Relaxed surfaces of K2Cu3Se3 (Cmcm)

Miller indices refer to the conventional cell with roughly a = 4.0 Å, b = 20.9 Å, c = 10.0 Å. A slab's termination, or an adsorbate's site, needn't be the most stable one. Unless it was free, the lattice is the bulk crystal's, which may come from another functional.

A (021) slab (12 Cu, 8 K and 12 Se atoms), relaxed in r2SCAN+rVV10:
32
Lattice="4.0583 0 0 -2.0291 14.4335 0 0 0 29.4703" pbc="T T F"
Se 0 13.801 8.39
K 2.029 2.555 8.968
Se 2.029 6.007 9.237
Cu 2.029 13.156 9.261
K 0 8.546 9.647
Cu 0 5.174 9.936
Cu 0 12.037 10.009
Se 2.029 11.038 10.779
Se 0 3.387 11.458
Cu 2.029 2.539 12.213
Cu 2.029 9.41 12.481
K 2.029 5.829 12.605
Se 0 8.638 13.327
K 0 12.029 13.355
Se 2.029 0.767 13.632
Cu 0 0.039 14.447
Cu 0 7.004 15.023
Se 2.029 6.276 15.838
K 2.029 9.447 16.115
Se 2.029 12.839 16.143
K 2.029 1.213 16.865
Cu 0 12.066 16.989
Cu 2.029 4.504 17.257
Se 0 3.656 18.012
Se 0 10.438 18.691
Cu 0 1.868 19.535
Cu 2.029 9.439 19.461
K 2.029 12.931 19.824
Se 2.029 1.036 20.233
Cu 0 8.32 20.209
K 2.029 4.488 20.502
Se 2.029 7.676 21.081
